Relaxed structures from a DFT study of H2S adsorbed on hydroxylated bixbyite Y2O3(111), with 3.1 bridging OH per nm²

They can include metastable forms and reference structures, such as a clean host or a free molecule. Learned potentials proposed many of the starting structures, and made any amorphous part.

A slab (H14O78SY48), relaxed in r2SCAN+rVV10 with the first 49 atoms held:
141
Lattice="14.9658 0 0 -7.4829 12.9608 0 0 0 28" pbc="T T F"
H -1.825 3.313 5.002
H 5.525 9.718 5.001
H -3.696 12.884 5
H 0.259 6.599 5.153
H -1.896 9.438 5.152
H 1.629 9.884 5.155
O -1.912 3.443 5.949
O 5.454 9.578 5.948
O -3.539 12.895 5.947
O 0.044 6.606 6.089
O -1.782 9.615 6.089
O 1.737 9.692 6.09
O 3.625 6.319 6.573
O -3.821 6.657 6.573
O 0.195 12.936 6.573
O 10.947 0.073 6.771
O 9.253 3.142 6.771
O 2.075 3.438 6.77
O 5.58 3.372 6.772
O 7.615 6.438 6.772
O 9.425 9.44 6.77
Y -1.958 5.545 7.085
Y 3.656 8.487 7.086
Y -1.699 11.879 7.085
Y 3.739 2.058 7.239
Y 7.326 2.067 7.162
Y 11.31 2.204 7.24
Y 9.509 5.306 7.162
Y 5.612 5.577 7.162
Y 7.397 8.688 7.24
Y 1.765 5.472 7.426
Y -0.001 8.637 7.362
Y -3.624 8.691 7.426
Y 1.857 11.748 7.427
Y 0.221 2.395 7.503
Y -5.519 11.567 7.505
Y 5.295 11.95 7.504
O 1.839 0.818 7.775
O 13.335 1.179 7.775
O 7.274 10.954 7.776
O 5.481 0.798 8.087
O 11.531 4.343 8.086
O -0.264 4.528 8.118
O 5.435 7.81 8.087
O 3.69 10.464 8.118
O -3.429 10.92 8.118
O -1.657 7.545 8.301
O 1.773 7.75 8.301
O -0.12 10.617 8.302
O 7.572 2.313 9.308
O 5.703 5.243 9.309
O 9.173 5.398 9.309
O 11.026 1.927 9.478
O 3.641 2.444 9.478
O 7.779 8.581 9.478
O 2.046 5.158 9.643
O -4.039 8.607 9.644
O 1.991 12.149 9.642
O 0.23 2.148 9.732
O -5.737 11.684 9.735
O 5.506 12.079 9.733
Y 2.101 0.946 10.115
Y 13.095 1.343 10.113
Y 7.255 10.664 10.111
Y 5.617 1.341 10.19
Y 10.993 4.188 10.189
Y 5.838 7.419 10.189
Y 0.006 4.321 10.324
Y -3.739 10.793 10.322
Y 3.731 10.801 10.319
Y 7.483 4.315 10.359
Y 9.13 1.214 10.491
Y 3.972 4.441 10.488
Y 1.876 7.294 10.537
Y 9.345 7.295 10.489
Y -2.102 7.684 10.537
Y 0.223 10.935 10.536
O -0.222 6.487 10.911
O 1.973 9.521 10.909
O -1.753 9.906 10.909
O 4.026 0.021 11.008
O 12.932 3.473 11.006
O 5.492 9.46 11.011
O 7.186 0.059 11.189
O 11.314 6.192 11.191
O 3.944 6.705 11.191
O 5.785 3.23 11.393
O 9.273 3.389 11.391
O 7.389 6.331 11.394
O 13.189 0.866 12.344
O 1.643 1.103 12.351
O 7.622 10.962 12.356
O 0.276 4.122 12.528
O -4.048 10.657 12.528
O 3.775 11.126 12.524
O 9.536 0.822 12.587
O 3.434 4.288 12.586
O 9.464 7.84 12.592
O 1.643 7.468 12.856
O -1.836 7.803 12.853
O 0.194 10.641 12.851
Y 2.173 9.664 13.149
Y -1.973 10.014 13.149
Y -1.757 3.153 13.215
Y -0.203 6.237 13.15
Y 5.619 9.887 13.2
Y -3.866 12.906 13.219
Y 7.478 12.954 13.302
Y 3.65 6.424 13.424
Y -3.734 6.575 13.425
Y 0.087 12.902 13.426
Y 9.357 3.043 13.542
Y 5.452 3.328 13.545
Y 7.65 6.555 13.544
Y 11.329 0.142 13.581
Y 1.95 3.08 13.574
Y 9.197 9.732 13.573
O 7.348 2.188 13.919
O -2.065 5.196 13.868
O 9.392 5.258 13.916
O 5.711 5.5 13.917
O 4.018 8.574 13.893
O -1.947 12.145 13.869
O 3.813 1.969 14.091
O 11.356 2.311 14.087
O 7.287 8.667 14.151
O 5.746 11.928 14.53
O -0.045 2.035 14.558
O -5.687 11.977 14.558
O 1.876 5.219 14.692
O -3.898 8.724 14.694
O 2.03 11.949 14.685
H 5.771 11.527 15.414
H -0.285 2.021 15.489
H -5.592 12.162 15.496
H 1.795 5.344 15.642
H -3.749 8.736 15.643
H 1.987 11.814 15.636
H 6.576 8.969 15.658
H 4.667 8.985 15.869
S 5.688 9.384 16.673

A slab (H14O78SY48), relaxed in r2SCAN+rVV10 with the first 49 atoms held:
141
Lattice="14.9658 0 0 -7.4829 12.9608 0 0 0 28" pbc="T T F"
H -1.825 3.313 5.002
H 5.525 9.718 5.001
H -3.696 12.884 5
H 0.259 6.599 5.153
H -1.896 9.438 5.152
H 1.629 9.884 5.155
O -1.912 3.443 5.949
O 5.454 9.578 5.948
O -3.539 12.895 5.947
O 0.044 6.606 6.089
O -1.782 9.615 6.089
O 1.737 9.692 6.09
O 3.625 6.319 6.573
O -3.821 6.657 6.573
O 0.195 12.936 6.573
O 10.947 0.073 6.771
O 9.253 3.142 6.771
O 2.075 3.438 6.77
O 5.58 3.372 6.772
O 7.615 6.438 6.772
O 9.425 9.44 6.77
Y -1.958 5.545 7.085
Y 3.656 8.487 7.086
Y -1.699 11.879 7.085
Y 3.739 2.058 7.239
Y 7.326 2.067 7.162
Y 11.31 2.204 7.24
Y 9.509 5.306 7.162
Y 5.612 5.577 7.162
Y 7.397 8.688 7.24
Y 1.765 5.472 7.426
Y -0.001 8.637 7.362
Y -3.624 8.691 7.426
Y 1.857 11.748 7.427
Y 0.221 2.395 7.503
Y -5.519 11.567 7.505
Y 5.295 11.95 7.504
O 1.839 0.818 7.775
O 13.335 1.179 7.775
O 7.274 10.954 7.776
O 5.481 0.798 8.087
O 11.531 4.343 8.086
O -0.264 4.528 8.118
O 5.435 7.81 8.087
O 3.69 10.464 8.118
O -3.429 10.92 8.118
O -1.657 7.545 8.301
O 1.773 7.75 8.301
O -0.12 10.617 8.302
O 7.571 2.319 9.302
O 5.706 5.24 9.303
O 9.164 5.391 9.303
O 11.034 1.926 9.475
O 3.639 2.439 9.472
O 7.772 8.583 9.475
O 2.048 5.161 9.646
O -4.05 8.611 9.641
O 2.002 12.151 9.642
O 0.233 2.157 9.741
O -5.737 11.679 9.742
O 5.496 12.072 9.742
Y 2.101 0.943 10.112
Y 13.098 1.345 10.113
Y 7.258 10.668 10.089
Y 5.616 1.339 10.186
Y 10.994 4.19 10.186
Y 5.843 7.411 10.182
Y -3.725 10.777 10.348
Y 3.706 10.791 10.341
Y 0.009 4.345 10.352
Y 7.486 4.311 10.359
Y 9.133 1.22 10.476
Y 3.976 4.43 10.458
Y 1.878 7.304 10.544
Y 9.342 7.29 10.48
Y -2.115 7.684 10.533
Y 0.213 10.95 10.517
O -0.214 6.514 10.934
O 1.952 9.524 10.931
O -1.742 9.903 10.92
O 4.025 0.014 11.011
O 12.936 3.472 11.016
O 5.491 9.453 11.017
O 7.191 0.091 11.169
O 11.283 6.182 11.171
O 3.966 6.691 11.199
O 5.784 3.228 11.389
O 9.276 3.386 11.388
O 7.38 6.324 11.389
O 13.181 0.845 12.35
O 1.642 1.106 12.348
O 7.598 10.98 12.359
O 9.554 0.821 12.569
O 0.276 4.163 12.574
O 3.43 4.253 12.556
O 9.437 7.837 12.581
O -4.03 10.631 12.569
O 3.762 11.046 12.594
O 1.729 7.45 12.826
O -1.926 7.787 12.775
O 0.215 10.722 12.761
Y 5.71 9.94 13.149
Y -1.752 3.179 13.22
Y -0.248 6.336 13.216
Y 2.041 9.679 13.23
Y -1.889 9.98 13.22
Y -3.848 12.876 13.217
Y 0.011 0.019 13.292
Y 3.616 6.291 13.387
Y -3.761 6.577 13.417
Y 0.087 12.922 13.406
Y 9.367 3.051 13.539
Y 5.46 3.307 13.542
Y 7.632 6.568 13.534
Y 11.313 0.138 13.578
Y 1.948 3.067 13.586
Y 9.205 9.705 13.601
O 7.36 2.202 13.914
O -2.085 5.206 13.861
O 9.361 5.253 13.911
O 5.686 5.495 13.924
O -1.928 12.147 13.864
O 3.824 1.953 14.079
O 11.363 2.3 14.098
O 7.231 8.678 14.099
O 4.066 8.549 14.153
O -0.045 2.027 14.569
O 5.761 11.905 14.563
O -5.703 11.978 14.566
O 2.06 5.124 14.744
O -4.016 8.62 14.738
O 2 11.99 14.676
H 4.394 8.454 15.054
S 0.058 8.607 15.19
H -0.278 2.047 15.501
H 5.89 11.702 15.493
H -5.571 12.174 15.497
H 1.827 5.415 15.628
H -3.71 8.644 15.648
H 1.847 11.761 15.597
H -0.182 8.825 16.49

A slab (H14O78SY48), relaxed in r2SCAN+rVV10 with the first 49 atoms held:
141
Lattice="14.9658 0 0 -7.4829 12.9608 0 0 0 28" pbc="T T F"
H -1.825 3.313 5.002
H 5.525 9.718 5.001
H -3.696 12.884 5
H 0.259 6.599 5.153
H -1.896 9.438 5.152
H 1.629 9.884 5.155
O -1.912 3.443 5.949
O 5.454 9.578 5.948
O -3.539 12.895 5.947
O 0.044 6.606 6.089
O -1.782 9.615 6.089
O 1.737 9.692 6.09
O 3.625 6.319 6.573
O -3.821 6.657 6.573
O 0.195 12.936 6.573
O 10.947 0.073 6.771
O 9.253 3.142 6.771
O 2.075 3.438 6.77
O 5.58 3.372 6.772
O 7.615 6.438 6.772
O 9.425 9.44 6.77
Y -1.958 5.545 7.085
Y 3.656 8.487 7.086
Y -1.699 11.879 7.085
Y 3.739 2.058 7.239
Y 7.326 2.067 7.162
Y 11.31 2.204 7.24
Y 9.509 5.306 7.162
Y 5.612 5.577 7.162
Y 7.397 8.688 7.24
Y 1.765 5.472 7.426
Y -0.001 8.637 7.362
Y -3.624 8.691 7.426
Y 1.857 11.748 7.427
Y 0.221 2.395 7.503
Y -5.519 11.567 7.505
Y 5.295 11.95 7.504
O 1.839 0.818 7.775
O 13.335 1.179 7.775
O 7.274 10.954 7.776
O 5.481 0.798 8.087
O 11.531 4.343 8.086
O -0.264 4.528 8.118
O 5.435 7.81 8.087
O 3.69 10.464 8.118
O -3.429 10.92 8.118
O -1.657 7.545 8.301
O 1.773 7.75 8.301
O -0.12 10.617 8.302
O 7.57 2.323 9.302
O 5.705 5.239 9.302
O 9.166 5.391 9.301
O 11.032 1.931 9.474
O 3.636 2.437 9.475
O 7.775 8.584 9.472
O 2.04 5.147 9.642
O -4.038 8.602 9.646
O 2.001 12.157 9.64
O 0.226 2.161 9.742
O -5.729 11.675 9.743
O 5.502 12.084 9.741
Y 2.101 0.94 10.116
Y 13.096 1.337 10.09
Y 7.252 10.664 10.115
Y 5.614 1.339 10.187
Y 10.98 4.189 10.181
Y 5.835 7.422 10.187
Y 0.009 4.351 10.343
Y 3.719 10.796 10.343
Y 7.473 4.316 10.36
Y -3.723 10.774 10.355
Y 9.127 1.221 10.479
Y 3.974 4.436 10.478
Y 1.893 7.292 10.516
Y 9.33 7.294 10.457
Y -2.103 7.675 10.544
Y 0.231 10.95 10.529
O -0.21 6.508 10.931
O 1.968 9.512 10.916
O -1.725 9.883 10.93
O 4.023 0.014 11.017
O 12.925 3.474 11.017
O 5.482 9.463 11.012
O 7.197 0.093 11.169
O 11.289 6.172 11.195
O 3.965 6.684 11.171
O 5.778 3.228 11.389
O 9.27 3.399 11.387
O 7.384 6.33 11.388
O 1.625 1.116 12.35
O 13.195 0.884 12.358
O 7.619 10.98 12.35
O 9.553 0.861 12.579
O 0.205 4.175 12.592
O 3.418 4.273 12.57
O 9.444 7.854 12.552
O -4.011 10.63 12.579
O 3.735 11.128 12.563
O 1.697 7.416 12.771
O -1.919 7.73 12.823
O 0.24 10.737 12.782
Y -1.729 3.043 13.152
Y -0.127 6.361 13.227
Y 2.111 9.604 13.187
Y 5.594 9.85 13.22
Y -1.848 10.003 13.211
Y -3.85 12.878 13.223
Y -7.468 12.935 13.295
Y 3.667 6.418 13.411
Y -3.853 6.673 13.392
Y 0.097 12.932 13.416
Y 9.357 3.062 13.533
Y 5.441 3.317 13.541
Y 7.614 6.572 13.542
Y 11.29 0.133 13.596
Y 1.947 3.09 13.578
Y 9.17 9.727 13.592
O 7.354 2.222 13.912
O 9.388 5.276 13.918
O 5.707 5.482 13.915
O 3.993 8.558 13.874
O -1.923 12.158 13.856
O 3.795 1.963 14.095
O 11.383 2.348 14.096
O -2.112 5.158 14.14
O 7.257 8.666 14.075
O -0.053 2.016 14.563
O 5.74 11.904 14.564
O -5.702 11.979 14.57
O 1.911 5.229 14.68
O 1.996 12.111 14.744
O -4.127 8.569 14.762
H -2.315 4.968 15.063
S -0.41 8.447 15.262
H -0.291 2.009 15.494
H 5.842 11.693 15.496
H -5.568 12.164 15.503
H 1.768 5.461 15.601
H -3.67 8.653 15.603
H 1.884 11.919 15.678
H 0.495 8.872 16.161

A slab (H14O78SY48), relaxed in r2SCAN+rVV10 with the first 49 atoms held:
141
Lattice="14.9658 0 0 -7.4829 12.9608 0 0 0 28" pbc="T T F"
H -1.825 3.313 5.002
H 5.525 9.718 5.001
H -3.696 12.884 5
H 0.259 6.599 5.153
H -1.896 9.438 5.152
H 1.629 9.884 5.155
O -1.912 3.443 5.949
O 5.454 9.578 5.948
O -3.539 12.895 5.947
O 0.044 6.606 6.089
O -1.782 9.615 6.089
O 1.737 9.692 6.09
O 3.625 6.319 6.573
O -3.821 6.657 6.573
O 0.195 12.936 6.573
O 10.947 0.073 6.771
O 9.253 3.142 6.771
O 2.075 3.438 6.77
O 5.58 3.372 6.772
O 7.615 6.438 6.772
O 9.425 9.44 6.77
Y -1.958 5.545 7.085
Y 3.656 8.487 7.086
Y -1.699 11.879 7.085
Y 3.739 2.058 7.239
Y 7.326 2.067 7.162
Y 11.31 2.204 7.24
Y 9.509 5.306 7.162
Y 5.612 5.577 7.162
Y 7.397 8.688 7.24
Y 1.765 5.472 7.426
Y -0.001 8.637 7.362
Y -3.624 8.691 7.426
Y 1.857 11.748 7.427
Y 0.221 2.395 7.503
Y -5.519 11.567 7.505
Y 5.295 11.95 7.504
O 1.839 0.818 7.775
O 13.335 1.179 7.775
O 7.274 10.954 7.776
O 5.481 0.798 8.087
O 11.531 4.343 8.086
O -0.264 4.528 8.118
O 5.435 7.81 8.087
O 3.69 10.464 8.118
O -3.429 10.92 8.118
O -1.657 7.545 8.301
O 1.773 7.75 8.301
O -0.12 10.617 8.302
O 7.566 2.328 9.303
O 5.699 5.244 9.309
O 9.159 5.401 9.303
O 11.029 1.923 9.468
O 3.637 2.436 9.481
O 7.776 8.582 9.479
O 2.034 5.155 9.648
O 2.009 12.158 9.634
O 0.231 2.154 9.74
O -4.051 8.615 9.652
O -5.729 11.672 9.746
O 5.505 12.079 9.733
Y 2.1 0.942 10.118
Y 13.098 1.343 10.106
Y 7.246 10.664 10.093
Y 5.614 1.34 10.19
Y 10.985 4.171 10.17
Y 5.825 7.419 10.189
Y -0.004 4.341 10.346
Y -3.723 10.779 10.348
Y 3.731 10.796 10.333
Y 7.475 4.319 10.362
Y 9.129 1.224 10.472
Y 3.966 4.44 10.485
Y 1.863 7.286 10.542
Y 9.333 7.294 10.488
Y -2.121 7.691 10.537
Y 0.253 10.958 10.508
O -0.251 6.505 10.946
O 1.982 9.509 10.907
O -1.711 9.911 10.884
O 4.025 0.003 11.026
O 12.927 3.465 11.006
O 5.492 9.461 11.015
O 11.282 6.162 11.138
O 7.2 0.088 11.162
O 3.943 6.693 11.184
O 5.782 3.229 11.392
O 9.27 3.397 11.388
O 7.388 6.343 11.398
O 13.19 0.854 12.344
O 7.63 10.974 12.337
O 1.641 1.098 12.357
O 9.555 0.846 12.563
O 0.271 4.152 12.561
O 3.438 4.272 12.581
O 9.492 7.846 12.622
O -3.992 10.595 12.621
O 3.756 11.115 12.551
O 1.647 7.44 12.826
O -2.007 7.81 12.819
O 0.271 10.733 12.777
Y -1.799 10.056 13.14
Y -1.742 3.142 13.206
Y -0.248 6.308 13.223
Y 2.148 9.617 13.165
Y 5.584 9.848 13.221
Y -3.849 12.887 13.233
Y -0.003 0.009 13.29
Y 11.195 6.447 13.336
Y 3.637 6.412 13.427
Y 0.116 12.943 13.412
Y 9.359 3.038 13.538
Y 5.445 3.324 13.543
Y 7.617 6.569 13.548
Y 9.091 9.773 13.492
Y 11.313 0.143 13.578
Y 1.952 3.093 13.584
O -2.089 5.165 13.837
O -1.907 12.182 13.838
O 7.355 2.208 13.917
O 9.347 5.243 13.928
O 5.704 5.493 13.924
O 4.005 8.554 13.879
O 3.811 1.956 14.098
O 11.364 2.31 14.094
O 7.272 8.681 14.107
O -0.042 2.012 14.569
O -5.712 11.948 14.566
O 5.751 11.891 14.557
O 1.951 5.191 14.72
O 2.013 12.076 14.725
O -3.978 8.183 15.222
H -3.008 8.345 15.44
S -0.889 8.458 15.362
H -0.283 2.04 15.499
H 5.851 11.687 15.491
H -5.608 12.148 15.5
H 1.802 5.391 15.648
H 1.917 11.913 15.666
H -4.361 7.854 16.044
H -0.341 8.989 16.47

A slab (H14O78SY48), relaxed in r2SCAN+rVV10 with the first 49 atoms held:
141
Lattice="14.9658 0 0 -7.4829 12.9608 0 0 0 28" pbc="T T F"
H -1.825 3.313 5.002
H 5.525 9.718 5.001
H -3.696 12.884 5
H 0.259 6.599 5.153
H -1.896 9.438 5.152
H 1.629 9.884 5.155
O -1.912 3.443 5.949
O 5.454 9.578 5.948
O -3.539 12.895 5.947
O 0.044 6.606 6.089
O -1.782 9.615 6.089
O 1.737 9.692 6.09
O 3.625 6.319 6.573
O -3.821 6.657 6.573
O 0.195 12.936 6.573
O 10.947 0.073 6.771
O 9.253 3.142 6.771
O 2.075 3.438 6.77
O 5.58 3.372 6.772
O 7.615 6.438 6.772
O 9.425 9.44 6.77
Y -1.958 5.545 7.085
Y 3.656 8.487 7.086
Y -1.699 11.879 7.085
Y 3.739 2.058 7.239
Y 7.326 2.067 7.162
Y 11.31 2.204 7.24
Y 9.509 5.306 7.162
Y 5.612 5.577 7.162
Y 7.397 8.688 7.24
Y 1.765 5.472 7.426
Y -0.001 8.637 7.362
Y -3.624 8.691 7.426
Y 1.857 11.748 7.427
Y 0.221 2.395 7.503
Y -5.519 11.567 7.505
Y 5.295 11.95 7.504
O 1.839 0.818 7.775
O 13.335 1.179 7.775
O 7.274 10.954 7.776
O 5.481 0.798 8.087
O 11.531 4.343 8.086
O -0.264 4.528 8.118
O 5.435 7.81 8.087
O 3.69 10.464 8.118
O -3.429 10.92 8.118
O -1.657 7.545 8.301
O 1.773 7.75 8.301
O -0.12 10.617 8.302
O 7.573 2.317 9.302
O 5.711 5.238 9.301
O 9.166 5.39 9.303
O 11.034 1.926 9.476
O 3.64 2.438 9.472
O 7.774 8.584 9.474
O 2.049 5.159 9.646
O -4.05 8.611 9.64
O 2.001 12.149 9.643
O 0.233 2.158 9.742
O -5.739 11.68 9.742
O 5.495 12.072 9.743
Y 2.101 0.945 10.114
Y 13.099 1.345 10.115
Y 7.256 10.668 10.091
Y 5.617 1.338 10.186
Y 10.995 4.188 10.186
Y 5.844 7.41 10.181
Y -3.731 10.78 10.342
Y 3.706 10.788 10.343
Y 0.011 4.346 10.355
Y 7.488 4.31 10.359
Y 9.134 1.219 10.478
Y 3.98 4.429 10.458
Y 1.884 7.298 10.544
Y 9.341 7.29 10.479
Y -2.119 7.682 10.527
Y 0.216 10.95 10.517
O -0.217 6.521 10.929
O 1.947 9.52 10.932
O -1.745 9.905 10.916
O 4.026 0.013 11.011
O 12.938 3.473 11.017
O 5.491 9.452 11.019
O 7.191 0.087 11.171
O 11.284 6.182 11.169
O 3.973 6.687 11.195
O 5.789 3.225 11.388
O 9.278 3.385 11.389
O 7.384 6.324 11.387
O 13.182 0.846 12.35
O 1.643 1.104 12.35
O 7.598 10.981 12.359
O 9.552 0.819 12.571
O 0.279 4.168 12.579
O 3.438 4.248 12.553
O 9.44 7.839 12.579
O -4.028 10.629 12.561
O 3.76 11.046 12.593
O 1.745 7.428 12.823
O -1.938 7.796 12.782
O 0.205 10.718 12.772
Y -1.749 3.183 13.223
Y -0.26 6.356 13.21
Y 2.031 9.666 13.227
Y 5.707 9.937 13.153
Y -1.899 9.982 13.187
Y -3.849 12.877 13.219
Y 0.011 0.022 13.294
Y 3.627 6.284 13.392
Y -3.768 6.575 13.415
Y 0.086 12.922 13.411
Y 9.368 3.049 13.541
Y 5.463 3.303 13.542
Y 7.633 6.568 13.533
Y 11.312 0.136 13.578
Y 1.953 3.074 13.593
Y 9.201 9.708 13.595
O 7.361 2.197 13.916
O -2.088 5.212 13.855
O 9.362 5.253 13.912
O 5.7 5.489 13.918
O -1.931 12.136 13.874
O 3.828 1.948 14.075
O 11.364 2.3 14.096
O 4.063 8.551 14.144
O 7.237 8.679 14.096
O -0.044 2.029 14.57
O 5.76 11.903 14.564
O -5.7 11.976 14.564
O -3.998 8.638 14.738
O 1.993 11.993 14.68
O 2.125 5.097 14.765
H 4.318 8.474 15.07
S 0.379 8.378 15.267
H -0.273 2.051 15.503
H 5.886 11.702 15.495
H -5.567 12.17 15.495
H 1.823 5.449 15.606
H 1.862 11.755 15.601
H -3.773 8.638 15.672
H -0.447 8.963 16.152

A slab (H14O78SY48), relaxed in r2SCAN+rVV10 with the first 49 atoms held:
141
Lattice="14.9658 0 0 -7.4829 12.9608 0 0 0 28" pbc="T T F"
H -1.825 3.313 5.002
H 5.525 9.718 5.001
H -3.696 12.884 5
H 0.259 6.599 5.153
H -1.896 9.438 5.152
H 1.629 9.884 5.155
O -1.912 3.443 5.949
O 5.454 9.578 5.948
O -3.539 12.895 5.947
O 0.044 6.606 6.089
O -1.782 9.615 6.089
O 1.737 9.692 6.09
O 3.625 6.319 6.573
O -3.821 6.657 6.573
O 0.195 12.936 6.573
O 10.947 0.073 6.771
O 9.253 3.142 6.771
O 2.075 3.438 6.77
O 5.58 3.372 6.772
O 7.615 6.438 6.772
O 9.425 9.44 6.77
Y -1.958 5.545 7.085
Y 3.656 8.487 7.086
Y -1.699 11.879 7.085
Y 3.739 2.058 7.239
Y 7.326 2.067 7.162
Y 11.31 2.204 7.24
Y 9.509 5.306 7.162
Y 5.612 5.577 7.162
Y 7.397 8.688 7.24
Y 1.765 5.472 7.426
Y -0.001 8.637 7.362
Y -3.624 8.691 7.426
Y 1.857 11.748 7.427
Y 0.221 2.395 7.503
Y -5.519 11.567 7.505
Y 5.295 11.95 7.504
O 1.839 0.818 7.775
O 13.335 1.179 7.775
O 7.274 10.954 7.776
O 5.481 0.798 8.087
O 11.531 4.343 8.086
O -0.264 4.528 8.118
O 5.435 7.81 8.087
O 3.69 10.464 8.118
O -3.429 10.92 8.118
O -1.657 7.545 8.301
O 1.773 7.75 8.301
O -0.12 10.617 8.302
O 7.571 2.322 9.301
O 5.711 5.239 9.303
O 9.17 5.396 9.302
O 11.031 1.929 9.472
O 3.641 2.436 9.474
O 7.777 8.588 9.476
O 2.047 5.144 9.639
O -4.043 8.615 9.643
O 1.987 12.151 9.647
O 0.233 2.147 9.74
O -5.723 11.68 9.743
O 5.493 12.079 9.742
Y 2.095 0.946 10.09
Y 13.094 1.343 10.114
Y 7.248 10.667 10.116
Y 5.623 1.353 10.181
Y 10.995 4.191 10.186
Y 5.838 7.424 10.187
Y 0.009 4.335 10.341
Y -3.717 10.772 10.342
Y 7.486 4.326 10.36
Y 3.71 10.793 10.356
Y 9.137 1.228 10.458
Y 3.978 4.441 10.479
Y 1.886 7.281 10.528
Y 9.34 7.296 10.479
Y -2.112 7.669 10.516
Y 0.217 10.94 10.544
O -0.227 6.492 10.915
O 1.94 9.508 10.93
O -1.74 9.882 10.931
O 4.031 0.025 11.018
O 12.938 3.475 11.011
O 5.485 9.464 11.018
O 7.184 0.095 11.195
O 11.292 6.18 11.172
O 3.965 6.678 11.169
O 5.793 3.229 11.387
O 9.275 3.396 11.388
O 7.392 6.338 11.39
O 13.185 0.867 12.35
O 1.654 1.085 12.358
O 7.639 10.989 12.35
O 9.564 0.85 12.553
O 0.288 4.153 12.56
O 3.454 4.253 12.579
O 9.478 7.858 12.572
O -3.969 10.691 12.591
O 3.729 11.114 12.579
O 1.695 7.38 12.784
O -1.903 7.774 12.771
O 0.174 10.755 12.822
Y -1.748 3.184 13.218
Y -0.216 6.319 13.185
Y 2.103 9.555 13.211
Y 5.597 9.85 13.224
Y -1.908 9.883 13.226
Y -3.98 12.93 13.152
Y 7.455 12.955 13.295
Y 3.669 6.406 13.416
Y -3.753 6.571 13.411
Y 0.224 12.956 13.393
Y 9.37 3.076 13.542
Y 5.458 3.323 13.533
Y 7.638 6.585 13.541
Y 11.323 0.15 13.593
Y 1.955 3.109 13.594
Y 9.189 9.725 13.578
O 7.359 2.189 13.918
O -2.065 5.215 13.874
O 9.38 5.273 13.916
O 5.731 5.478 13.913
O 4.01 8.542 13.856
O 3.827 1.924 14.095
O 11.361 2.337 14.075
O 7.288 8.687 14.096
O -1.959 12.199 14.141
O -0.041 2.032 14.563
O 5.744 11.904 14.57
O -5.708 11.994 14.564
O 1.998 5.174 14.737
O -3.898 8.69 14.677
O 2.002 12.25 14.765
H -2.019 12.447 15.07
S 0.034 9.111 15.269
H -0.274 2.051 15.495
H 5.839 11.695 15.503
H -5.598 12.203 15.495
H -3.622 8.696 15.598
H 1.849 11.813 15.607
H 1.881 5.37 15.67
H -0.065 8.105 16.157
